Relaxed surfaces of Cs2Gd6N2Te7 (C2/m)

Miller indices refer to the conventional cell with roughly a = 24.3 Å, b = 4.3 Å, c = 11.5 Å, beta = 103.7°. A slab's termination, or an adsorbate's site, needn't be the most stable one. Unless it was free, the lattice is the bulk crystal's, which may come from another functional.

A (311) slab (8 Cs, 24 Gd, 8 N and 28 Te atoms), relaxed in r2SCAN+rVV10 with the first 30 atoms held:
68
Lattice="12.2035 0 0 -0.4572 13.5633 0 0 0 29.2896" pbc="T T F"
Gd 10.978 2.235 12.178
Gd 1.846 0.633 12.547
Te 4.121 7.729 12.499
Cs 5.203 11.501 12.584
Gd 10.53 12.127 12.623
Te 8.499 0.498 12.704
Te 8.803 9.492 12.938
Te 9.565 4.923 13.172
Gd 4.014 4.788 13.329
Gd 7.077 6.858 13.253
Cs 0.2 7.484 13.293
Te 1.282 11.255 13.378
Gd 7.086 3.186 13.698
Te 4.354 1.672 14.248
N 5.967 4.96 14.274
Te 0.035 1.714 15.041
N 10.169 11.989 15.016
Gd 9.506 0.2 15.591
Te 2.649 5.694 15.912
Cs 3.731 9.465 15.997
Gd 9.058 10.091 16.036
Gd -0.082 12.16 15.96
Te 6.571 12.026 16.117
Te 7.332 7.457 16.351
Te 8.093 2.888 16.585
Gd 2.542 2.753 16.742
Gd 5.606 4.822 16.666
Cs 10.932 5.448 16.706
Te -0.189 9.219 16.791
Gd 5.615 1.15 17.111
Te 2.988 5.649 8.217
N 1.205 2.377 8.637
Gd 0.265 4.271 8.807
Te 5.852 9.624 8.875
Cs 6.9 13.307 9.018
Te 10.766 6.947 9.161
Te 9.933 2.532 9.253
Gd 3.178 2.734 9.276
Gd 0.205 0.505 9.364
Cs 1.703 9.476 9.356
Te 10.324 11.368 9.52
Gd 5.361 6.864 9.933
Te 2.823 13.315 9.96
Gd 8.493 8.8 10.068
Gd 8.623 5.186 10.336
Te 5.87 3.71 10.766
N 7.408 6.928 10.853
N 12.09 0.456 11.619
Te 1.444 3.834 11.744
Te 2.487 13.114 17.546
N 4.502 2.929 17.67
N 8.727 10.021 18.437
Te 10.265 13.239 18.524
Gd 7.512 11.762 18.954
Gd 7.642 8.149 19.222
Te 1.109 3.633 19.329
Gd 10.774 10.084 19.357
Te 5.812 5.581 19.769
Gd 4.184 2.881 19.926
Cs 2.228 7.473 19.933
Gd 1.21 0.651 20.014
Te 6.66 0.854 20.036
Te 5.37 10.002 20.129
Cs 9.235 3.641 20.271
Te 10.283 7.325 20.415
Gd 3.666 12.677 20.483
N 3.184 1.008 20.653
Te 0.944 11.3 21.073

A (510) slab (8 Cs, 24 Gd, 8 N and 28 Te atoms), relaxed in r2SCAN+rVV10:
68
Lattice="11.4442 0 0 -2.8412 15.7458 0 0 0 27.8623" pbc="T T F"
Te 9.622 5.918 7.774
Cs 0.682 8.919 7.996
Te 2.493 2.881 8.526
N -1.283 15.022 8.688
Te 1.409 12.699 8.838
Gd 0.712 15.672 8.824
Gd 8.334 3.608 9.038
Te 8.571 9.971 9.203
Gd -1.738 12.891 9.26
Te 4.468 7.361 9.352
Gd 0.444 0.831 9.542
Gd 7.512 7.027 9.648
Te 6.242 1.408 9.783
Gd 4.874 4.42 9.894
Cs 4.85 11.249 10.033
N 7.057 4.823 10.2
Te 7.019 14.348 10.187
Cs 0.916 6.029 10.948
Te 10.191 2.993 11.303
N -1.368 12.404 11.448
Gd 0.747 12.847 11.848
Te 2.427 0.198 11.876
Te 1.332 9.859 11.945
Gd 8.35 0.635 12.081
Gd -1.81 10.159 12.183
Te 8.605 7.161 12.444
Gd 7.507 4.176 12.539
Gd 8.863 13.774 12.648
Te 4.384 4.525 12.845
Gd 5.074 1.521 12.938
Te 3.373 14.233 12.966
N 7.162 1.99 13.325
Cs 4.724 8.338 13.322
Te 7.004 11.423 13.366
Te 10.201 0.111 14.497
Cs 1.037 3.197 14.541
N -1.401 9.545 14.539
Gd 0.687 10.013 14.925
Te -0.454 13.047 14.898
Te 1.377 7.01 15.018
Gd 5.501 13.506 15.215
Gd 9.698 7.359 15.325
Te 8.6 4.373 15.42
Gd 7.571 1.375 15.68
Gd 8.855 10.899 15.782
Te 4.429 1.676 15.918
Te 3.334 11.336 15.988
Gd 2.173 14.433 16.016
N 4.288 14.876 16.416
Te 7.014 8.541 16.56
Cs 4.845 5.505 16.916
N 10.148 6.711 17.663
Te 7.345 12.932 17.677
Cs 0.911 0.285 17.83
Gd 0.887 7.114 17.97
Te -0.481 10.126 18.08
Gd 9.693 4.508 18.216
Gd 5.317 10.703 18.322
Te 1.293 4.173 18.511
Gd 4.657 14.388 18.603
Te 8.634 1.563 18.66
Gd 8.87 7.926 18.825
Gd 2.208 11.608 19.04
Te 1.511 14.581 19.025
N 4.203 12.257 19.176
Te 3.268 8.653 19.337
Cs 5.079 2.615 19.868
Te 7.583 5.616 20.09

A (71-1) slab (8 Cs, 24 Gd, 8 N and 28 Te atoms), relaxed in r2SCAN+rVV10:
68
Lattice="12.2035 0 0 4.3889 17.3976 0 0 0 28.4409" pbc="T T F"
Cs 7.807 2.948 8.117
Te 9.114 6.528 8.09
Te 11.892 16.688 9.185
Gd 9.461 9.213 9.267
Gd 13.2 13.995 9.717
N 14.97 15.097 9.974
Te 14.939 11.379 10.06
Te 10.758 11.924 10.177
Te 10.882 3.012 10.259
Gd 14.763 17.297 10.371
Gd 10.93 6.173 10.503
Cs 5.845 6.041 10.732
N 10.681 8.439 10.834
Te 7.045 9.562 10.921
Te 1.731 6.612 10.979
Gd 12.712 9.374 10.991
Gd 3.931 13.933 11.27
Te 6.14 2.318 11.812
Gd 8.098 12.24 11.887
Cs 2.157 2.783 12.112
Te 5.152 16.662 12.075
Gd 11.718 16.926 12.227
N 9.333 0.444 12.318
Gd 9.084 2.742 12.839
Gd 9.502 9.061 12.874
Te 13.504 14.213 12.949
Te 9.355 14.913 12.949
Te 9.262 5.923 12.983
Cs 4.136 8.941 13.468
N 9.142 11.343 13.473
Gd 11.116 12.282 13.591
Te 5.579 12.491 13.606
Te 12.438 9.554 13.976
Gd 14.845 16.891 13.963
Te 4.612 5.203 14.462
Gd 6.594 15.264 14.475
Te 11.471 2.266 14.831
Gd 5.934 2.475 14.846
N 7.908 3.415 14.965
Cs 12.914 5.816 14.97
Te 3.546 0.544 15.489
Te 7.788 8.834 15.454
Te 12.083 17.242 15.488
Gd 7.548 5.696 15.564
Gd 7.966 12.015 15.598
N 7.717 14.314 16.12
Gd 9.721 15.229 16.211
Cs 14.893 11.974 16.325
Te 4.083 15.492 16.362
Gd 8.952 2.517 16.55
Te 10.91 12.439 16.626
Gd 0.916 0.824 17.168
Gd 4.338 5.383 17.447
Te 10.004 5.195 17.517
Te 3.116 8.145 17.458
N 6.369 6.318 17.604
Cs 11.205 8.716 17.705
Gd 6.12 8.584 17.935
Gd 6.676 14.858 18.067
Te 6.168 11.745 18.178
Te 6.292 2.833 18.26
Te 2.111 3.378 18.378
N 6.468 17.057 18.464
Gd 3.85 0.762 18.722
Gd 7.589 5.544 19.171
Te 9.547 15.467 19.253
Te 7.935 8.23 20.348
Cs 9.243 11.808 20.32

A (312) slab (8 Cs, 24 Gd, 8 N and 28 Te atoms), relaxed in r2SCAN+rVV10 with the first 30 atoms held:
68
Lattice="13.571 0 0 -1.5737 14.1535 0 0 0 28.3419" pbc="T T F"
Gd 2.666 0.007 11.887
N 10.066 6.046 12.125
Te 10.224 9.8 12.327
Gd 11.876 7.212 12.428
Te -0.273 4.38 12.565
Gd 3.057 11.104 12.569
Te 5.632 9.267 12.7
Te 13.11 0.001 12.836
Gd 8.207 7.431 12.832
Gd -0.613 11.322 12.973
Te 1.04 8.735 13.074
N 1.197 12.489 13.276
Gd 10.172 4.374 13.513
Cs 3.503 5.926 13.896
Te 3.617 1.924 14.072
Te 7.236 4.774 14.27
Cs 7.349 0.772 14.446
Gd 0.681 2.324 14.829
N 8.081 8.363 15.066
Te 8.239 12.117 15.268
Gd 9.892 9.529 15.369
Te 11.313 6.697 15.506
Gd 1.072 13.421 15.51
Te 3.647 11.584 15.642
Te 11.126 2.318 15.777
Gd 6.222 9.748 15.773
Gd 10.973 13.639 15.914
Te -0.945 11.052 16.015
N 0.786 0.652 16.217
Gd 8.187 6.691 16.454
Te 5.871 10.979 7.987
Cs 9.502 9.8 8.385
Gd 3.229 11.855 9.069
Te 12.235 7.487 9.341
Te 3.006 6.514 9.444
N 11.938 3.949 9.481
Gd 0.293 4.85 9.477
Te 1.615 2.071 9.62
Te 7.474 6.841 9.751
Gd 4.989 8.778 9.845
Te 0.111 11.805 9.772
Gd 10.128 5.167 10.022
Gd 1.337 8.953 10.104
N 3.192 10.148 10.337
Gd 12.23 2.177 10.575
Cs 5.404 3.554 10.596
Te 4.09 13.718 11.201
Te 9.256 2.377 11.322
Cs 7.696 12.534 11.385
Te 1.596 4.321 17.019
Cs 1.582 8.317 16.957
Te 5.188 7.133 17.141
Cs 5.448 3.144 17.746
Gd 12.193 4.521 17.767
N 6.087 10.704 18.004
Gd 7.941 11.899 18.238
Gd 0.725 1.531 18.32
Gd 4.29 12.073 18.497
Te 9.167 9.047 18.569
Te 1.805 14.011 18.591
Te 9.237 4.627 18.722
Te 7.846 0.184 18.898
Gd 10.56 1.848 18.865
N 12.485 2.749 18.861
Te 10.614 13.364 19.001
Gd 6.049 8.996 19.273
Cs -0.224 11.052 19.956
Te 3.407 9.872 20.354

A (40-3) slab (6 Cs, 18 Gd, 6 N and 21 Te atoms), relaxed in r2SCAN+rVV10:
51
Lattice="4.2376 0 0 2.1188 37.7836 0 0 0 31.7124" pbc="T T F"
Cs 2.119 33.366 8.609
Te 4.238 36.528 9.154
Te 4.238 30.309 9.356
Gd 4.238 0.425 10.549
Gd 2.119 28.643 10.738
Cs 4.238 19.414 12.07
Gd 4.238 35.754 12.219
N 2.119 36.918 12.226
Te 2.119 2.139 12.261
Te 4.238 26.925 12.34
Te 2.119 33.413 12.407
N 2.119 29.88 12.45
Gd 4.238 31.048 12.467
Te 2.119 16.306 12.732
Te 2.119 22.507 12.79
Gd 4.238 0.473 13.966
Gd 4.238 14.618 14.089
Gd 4.238 24.247 14.094
Gd 2.119 28.577 14.236
Te 4.238 36.394 15.269
Cs 2.119 5.331 15.357
Te 4.238 30.342 15.511
Te 2.119 12.87 15.681
N 4.238 15.841 15.811
Gd 2.119 17.011 15.84
Te 4.238 19.381 15.834
Gd 2.119 21.751 15.829
N 4.238 22.922 15.859
Te 2.119 25.89 15.999
Te 4.238 8.421 16.2
Cs 2.119 33.427 16.369
Te 4.238 2.377 16.488
Gd 2.119 10.193 17.464
Gd 4.238 14.519 17.58
Gd 4.238 24.141 17.585
Gd 2.119 0.517 17.797
Te 2.119 16.261 18.88
Te 2.119 22.451 18.939
Gd 4.238 7.733 19.248
Te 2.119 5.369 19.326
N 2.119 8.901 19.257
Te 4.238 11.855 19.35
N 2.119 1.865 19.529
Gd 4.238 3.029 19.532
Te 2.119 36.645 19.51
Cs 4.238 19.347 19.601
Gd 2.119 10.148 20.962
Gd 2.119 0.584 21.213
Te 4.238 8.491 22.355
Te 4.238 2.272 22.6
Cs 2.119 5.44 23.123

A (40-3) slab (10 Cs, 30 Gd, 10 N and 35 Te atoms), relaxed in r2SCAN+rVV10:
85
Lattice="4.2376 0 0 2.1188 37.7836 0 0 0 38.7689" pbc="T T F"
Cs 2.119 33.499 8.719
Te 4.238 36.596 9.318
Te 4.238 30.438 9.387
Gd 4.238 0.467 10.738
Gd 2.119 28.723 10.69
Cs 4.238 19.376 12.04
Te 4.238 26.928 12.22
Gd 4.238 35.778 12.386
N 2.119 36.933 12.394
Te 2.119 2.16 12.453
N 2.119 29.896 12.455
Gd 4.238 31.07 12.521
Te 2.119 33.419 12.548
Te 2.119 22.466 12.625
Te 2.119 16.32 12.74
Gd 4.238 24.191 13.952
Gd 4.238 14.62 14.06
Gd 4.238 0.469 14.157
Gd 2.119 28.497 14.152
Cs 2.119 5.257 15.358
Te 4.238 36.39 15.435
Te 2.119 12.841 15.614
Te 4.238 30.194 15.566
Gd 2.119 21.702 15.666
N 4.238 22.869 15.693
N 4.238 15.813 15.812
Gd 2.119 16.99 15.865
Te 4.238 19.339 15.871
Te 2.119 25.833 15.861
Te 4.238 8.378 16.081
Te 4.238 2.411 16.639
Cs 2.119 33.403 16.598
Gd 2.119 10.125 17.376
Gd 4.238 14.432 17.522
Gd 4.238 24.121 17.464
Gd 2.119 0.585 17.942
Te 2.119 22.291 18.751
Cs 2.119 29.152 18.811
Te 2.119 16.137 18.924
Gd 4.238 7.662 19.123
N 2.119 8.844 19.143
Te 4.238 11.805 19.286
Te 2.119 5.345 19.427
Te 2.119 36.677 19.541
N 2.119 1.847 19.7
Gd 4.238 3.028 19.724
Te 4.238 32.336 19.835
Cs 4.238 19.32 19.918
Te 4.238 26.159 19.92
Gd 2.119 10.113 20.894
Gd 2.119 24.327 21.203
Gd 2.119 34.027 21.256
Gd 2.119 0.559 21.461
Te 4.238 8.29 22.204
Cs 4.238 15.055 22.172
Te 4.238 2.303 22.763
Te 4.238 22.607 22.807
Te 2.119 29.105 22.837
Gd 4.238 31.452 22.884
N 2.119 25.577 22.975
Gd 4.238 26.742 23.008
N 2.119 32.628 22.951
Te 2.119 18.261 23.174
Te 4.238 35.598 23.183
Te 2.119 12.091 23.395
Cs 2.119 5.436 23.48
Gd 4.238 19.972 24.568
Gd 4.238 10.235 24.684
Gd 2.119 24.251 24.713
Gd 2.119 33.802 24.715
Te 4.238 25.966 26.046
Te 4.238 32.088 26.016
Te 4.238 15.075 26.24
Gd 2.119 17.421 26.231
N 4.238 18.594 26.283
Te 2.119 8.557 26.399
N 4.238 11.567 26.438
Gd 2.119 12.722 26.436
Te 2.119 21.557 26.485
Cs 2.119 29.032 26.676
Gd 4.238 19.785 28.035
Gd 4.238 10.263 28.104
Te 2.119 18.088 29.359
Te 2.119 11.931 29.51
Cs 4.238 15.037 30.07

A (201) slab (8 Cs, 24 Gd, 8 N and 28 Te atoms), relaxed in r2SCAN+rVV10:
68
Lattice="8.4752 0 0 2.1188 18.4328 0 0 0 30.8446" pbc="T T F"
Te 8.496 0.62 8.435
Te 2.114 10.609 9.156
Te 6.357 10.617 9.163
Cs 8.473 3.971 9.819
Cs 4.218 3.816 9.855
Te 8.543 14.843 10.041
Te 4.165 14.849 10.067
Gd 4.236 8.591 10.271
Gd 8.474 8.579 10.279
Gd 8.687 17.961 10.533
Gd 4.018 17.954 10.563
Gd 8.474 11.845 11.183
Gd 4.234 11.854 11.182
Te 2.13 6.661 11.419
Te 6.34 6.67 11.419
N 6.365 17.641 11.438
N 2.101 17.533 11.684
N 4.233 9.777 12.014
N 8.477 9.769 12.014
Gd 6.369 15.519 12.024
Gd 2.094 15.382 12.261
Te 2.064 2.163 12.403
Te 6.401 2.173 12.367
Gd 2.123 9.418 13.115
Gd 6.351 9.455 13.11
Gd 4.246 0.284 13.341
Te 6.354 12.563 13.321
Te 2.116 12.487 13.382
Gd 8.45 0.241 13.575
Cs 4.258 4.922 14.34
Cs 8.462 4.968 14.327
Te 4.277 16.428 14.317
Te 8.423 16.439 14.381
Te 4.244 8.85 15.418
Te 8.469 8.889 15.426
Te 4.29 1.299 16.463
Te 8.436 1.31 16.526
Cs 4.251 12.77 16.517
Cs 8.455 12.817 16.504
Gd 4.263 17.496 17.268
Te 6.36 5.175 17.523
Te 2.122 5.251 17.462
Gd 8.467 17.453 17.503
Gd 2.115 8.32 17.729
Gd 6.362 8.283 17.734
Te 2.174 15.575 18.441
Te 6.312 15.565 18.477
Gd 2.143 2.356 18.582
Gd 6.344 2.219 18.819
N 4.236 7.968 18.829
N 8.48 7.961 18.831
N 2.137 0.204 19.159
N 6.349 0.096 19.405
Te 2.108 11.076 19.427
Te 6.373 11.068 19.426
Gd 4.24 5.893 19.661
Gd 8.48 5.884 19.662
Gd 2.338 18.217 20.281
Gd 6.144 18.21 20.31
Gd 8.477 9.147 20.573
Gd 4.239 9.159 20.566
Te 4.17 2.895 20.802
Te 8.548 2.888 20.777
Cs 4.24 13.767 21.025
Cs 8.495 13.922 20.989
Te 2.124 7.129 21.688
Te 6.356 7.121 21.681
Te 4.217 17.118 22.409

A (20-3) slab (6 Cs, 18 Gd, 6 N and 21 Te atoms), relaxed in r2SCAN+rVV10:
51
Lattice="4.2376 0 0 2.1188 35.0684 0 0 0 32.0813" pbc="T T F"
Te 2.119 24.834 8.364
Cs 4.238 21.651 8.733
Gd 4.238 26.842 9.217
Te 2.119 18.934 10.319
Te 2.119 28.976 10.36
N 4.238 26.088 11.194
Gd 2.119 24.974 11.523
Te 2.119 0.938 11.931
Gd 4.238 17.731 12.119
Cs 2.119 32.781 12.231
Te 4.238 22.783 12.363
Gd 4.238 27.868 12.481
Gd 4.238 2.977 12.718
Gd 2.119 20.533 13.085
N 4.238 19.41 13.402
Te 2.119 5.149 13.807
Te 2.119 16.546 14.148
Te 2.119 26.47 14.267
Te 4.238 30.42 14.315
N 4.238 2.291 14.72
Gd 2.119 1.178 15.074
Gd 4.238 18.677 15.486
Gd 4.238 4.11 15.944
Cs 2.119 9.237 15.934
Te 4.238 12.433 15.88
Te 2.119 34.115 16.038
Cs 4.238 23.929 16.15
Gd 2.119 29.053 16.134
Te 2.119 20.731 16.205
Gd 2.119 14.487 16.601
Gd 4.238 31.985 17.003
N 2.119 30.872 17.358
Te 2.119 2.742 17.763
Te 4.238 6.693 17.812
Te 4.238 16.618 17.938
Te 4.238 28.014 18.271
N 2.119 13.753 18.684
Gd 4.238 12.63 19.001
Gd 2.119 30.186 19.359
Gd 2.119 5.294 19.596
Te 2.119 10.379 19.721
Cs 4.238 0.383 19.847
Gd 2.119 15.431 19.968
Te 4.238 32.225 20.145
Gd 4.238 8.187 20.558
N 2.119 7.072 20.885
Te 4.238 4.183 21.717
Te 4.238 14.227 21.767
Gd 2.119 6.316 22.862
Cs 2.119 11.508 23.352
Te 4.238 8.323 23.717

A (511) slab (8 Cs, 24 Gd, 8 N and 28 Te atoms), relaxed in r2SCAN+rVV10 with the first 21 atoms held:
68
Lattice="12.2035 0 0 1.0143 15.9679 0 0 0 28.6475" pbc="T T F"
Te 2.754 12.16 12.231
Te 9.514 15.045 12.173
Te 4.121 6.186 13.518
Te 9.565 3.301 13.576
Gd 7.086 1.491 13.718
Gd 4.014 3.135 13.7
Te 5.369 15.862 13.932
N 11.64 12.527 13.988
Gd 7.077 5.173 14.068
Cs 12.404 5.776 14.241
Te 8.803 7.814 14.324
Cs 5.203 9.852 14.407
Gd 10.53 10.455 14.579
N 5.967 3.101 14.659
Te 1.049 15.733 14.716
Gd 1.389 12.493 14.947
Gd 10.521 14.137 14.929
Te 1.282 9.442 15.13
Te 8.042 12.327 15.072
Te 2.649 3.468 16.417
Te 8.093 0.583 16.475
Te 12.004 13.154 8.44
Cs 3.195 11.477 8.455
Cs 8.659 15.034 8.49
N 1.261 1.842 8.609
Te 3.004 5.139 8.883
Gd 1.274 15.792 8.966
Te 9.968 1.851 9.245
Gd 0.296 3.631 9.185
Gd 3.218 2.056 9.323
Te 4.42 14.963 9.391
Te 10.755 6.197 10.074
Te 5.792 8.899 10.355
Gd 5.355 5.933 10.828
Gd 8.637 4.214 10.869
Te 5.892 2.688 10.995
Cs 1.536 8.441 11.147
N 13.143 15.258 11.142
Gd 8.474 7.814 11.356
Te 10.246 10.421 11.464
Cs 6.746 12.49 11.538
Gd 11.982 13.093 11.604
N 7.411 5.823 11.71
Te 1.455 2.566 11.955
Gd 10.979 0.885 12.051
Gd 2.892 15.2 12.107
Gd 2.538 0.451 16.644
Te 3.959 13.088 16.676
Gd 6.654 14.775 16.688
Gd 5.656 2.585 16.817
N 10.147 9.794 16.963
Te 7.235 5.154 17.28
Gd 9.103 7.815 17.281
Cs 10.844 3.048 17.512
Te 11.702 12.906 17.63
N 4.504 0.405 17.655
Cs 3.642 7.048 17.84
Gd 12.213 9.67 17.811
Gd 8.939 11.412 17.789
Te 11.747 6.727 18.216
Te 6.781 9.408 18.498
Te 1.126 0.616 19.35
Gd 2.113 13.528 19.297
Gd 5.076 11.902 19.388
Te 7.609 13.752 19.461
Te 2.367 10.464 19.75
Gd 5.056 15.588 19.781
N 4.108 13.699 20.009
